Relaxed surfaces of BeHg3Te4 (I-42m)

Miller indices refer to the conventional cell with roughly a = 6.3 Å, c = 12.6 Å. A slab's termination, or an adsorbate's site, needn't be the most stable one. Unless it was free, the lattice is the bulk crystal's, which may come from another functional.

A (102) slab (4 Be, 12 Hg and 16 Te atoms), relaxed in r2SCAN+rVV10 with the first 16 atoms held:
32
Lattice="6.2998 0 0 0 17.7582 0 0 0 21.3471" pbc="T T F"
Te 4.56 11.118 9.35
Te 4.889 15.753 9.546
Be 0 0 9.564
Te 4.889 2.006 9.581
Hg 0 4.44 9.564
Hg 0 8.879 9.564
Hg 0 13.319 9.564
Te 4.56 6.64 9.778
Te 1.411 0.004 11.569
Hg 3.15 2.205 11.783
Te 1.739 4.639 11.766
Be 3.15 6.644 11.783
Te 1.739 8.65 11.801
Hg 3.15 11.084 11.783
Hg 3.15 15.523 11.783
Te 1.411 13.284 11.997
Te 1.331 4.474 7.041
Te 1.462 9.216 7.137
Te 1.564 13.066 7.197
Te 1.118 17.736 7.398
Hg 2.559 6.796 7.847
Hg 2.651 2.23 7.945
Be 2.655 11.104 7.943
Hg 2.627 15.494 7.935
Hg 5.8 4.415 13.402
Hg 5.777 8.908 13.412
Be 5.804 13.298 13.404
Hg 5.709 17.607 13.5
Te 4.268 6.667 13.949
Te 4.714 11.336 14.15
Te 4.612 15.187 14.21
Te 4.481 2.17 14.306

A (102) slab with CO added as an adsorbate (4 Be, 1 C, 12 Hg, 1 O and 16 Te atoms), relaxed in r2SCAN+rVV10 with the first 16 atoms held:
34
Lattice="6.2998 0 0 0 17.7582 0 0 0 21.3471" pbc="T T F"
Te 1.331 4.474 5.791
Te 1.462 9.216 5.887
Te 1.564 13.066 5.947
Te 1.118 17.736 6.148
Hg 2.559 6.796 6.597
Hg 2.651 2.23 6.695
Be 2.655 11.104 6.693
Hg 2.627 15.494 6.685
Te 4.56 11.118 8.1
Be 0 0 8.314
Te 4.889 2.006 8.331
Hg 0 4.44 8.314
Hg 0 8.879 8.314
Hg 0 13.319 8.314
Te 4.889 15.753 8.296
Te 4.56 6.64 8.528
Te 1.484 17.736 10.282
Te 1.782 4.607 10.512
Te 1.781 8.714 10.513
Be 3.156 6.664 10.583
Hg 3.283 15.454 10.618
Hg 3.292 2.163 10.697
Hg 3.336 11.139 10.657
Te 1.431 13.272 10.69
Hg 5.869 4.451 12.171
Hg 5.881 8.869 12.181
Hg 5.866 17.642 12.257
Be 6.129 13.318 12.52
Te 4.288 6.682 12.727
Te 4.816 11.302 13.007
Te 4.703 15.251 13.035
Te 4.606 2.178 13.163
C 0.889 13.323 13.895
O 1.563 13.319 14.802

A (102) slab with CO added as an adsorbate (4 Be, 1 C, 12 Hg, 1 O and 16 Te atoms), relaxed in r2SCAN+rVV10 with the first 16 atoms held:
34
Lattice="6.2998 0 0 0 17.7582 0 0 0 21.3471" pbc="T T F"
Te 1.331 4.474 5.791
Te 1.462 9.216 5.887
Te 1.564 13.066 5.947
Te 1.118 17.736 6.148
Hg 2.559 6.796 6.597
Hg 2.651 2.23 6.695
Be 2.655 11.104 6.693
Hg 2.627 15.494 6.685
Te 4.56 11.118 8.1
Be 0 0 8.314
Te 4.889 2.006 8.331
Hg 0 4.44 8.314
Hg 0 8.879 8.314
Hg 0 13.319 8.314
Te 4.889 15.753 8.296
Te 4.56 6.64 8.528
Te 1.471 0.027 10.273
Te 1.789 4.602 10.514
Te 1.763 8.689 10.519
Be 3.164 6.653 10.588
Hg 3.285 11.095 10.645
Hg 3.23 15.547 10.606
Hg 3.33 2.178 10.715
Te 1.434 13.286 10.712
Hg 5.884 4.459 12.187
Hg 5.851 8.897 12.176
Be 5.876 13.305 12.179
Hg 5.902 17.611 12.286
Te 4.293 6.681 12.731
Te 4.812 11.333 12.982
Te 4.704 15.219 12.995
Te 4.64 2.167 13.177
C 1.799 17.489 14.372
O 2.076 17.393 15.46

A (102) slab (4 Be, 12 Hg and 16 Te atoms), relaxed in r2SCAN+rVV10 with the first 16 atoms held:
32
Lattice="6.2998 0 0 0 17.7582 0 0 0 21.3471" pbc="T T F"
Te 1.331 4.474 5.791
Te 1.462 9.216 5.887
Te 1.564 13.066 5.947
Te 1.118 17.736 6.148
Hg 2.559 6.796 6.597
Hg 2.651 2.23 6.695
Be 2.655 11.104 6.693
Hg 2.627 15.494 6.685
Te 4.56 11.118 8.1
Be 0 0 8.314
Te 4.889 2.006 8.331
Hg 0 4.44 8.314
Hg 0 8.879 8.314
Hg 0 13.319 8.314
Te 4.889 15.753 8.296
Te 4.56 6.64 8.528
Te 1.475 0.007 10.282
Te 1.785 4.6 10.513
Te 1.763 8.679 10.517
Be 3.163 6.648 10.589
Hg 3.293 11.078 10.646
Hg 3.229 15.502 10.598
Hg 3.314 2.172 10.707
Te 1.425 13.265 10.709
Hg 5.878 4.452 12.185
Hg 5.856 8.873 12.179
Be 5.864 13.303 12.178
Hg 5.848 17.606 12.245
Te 4.283 6.673 12.733
Te 4.814 11.317 12.98
Te 4.689 15.212 12.996
Te 4.632 2.164 13.168
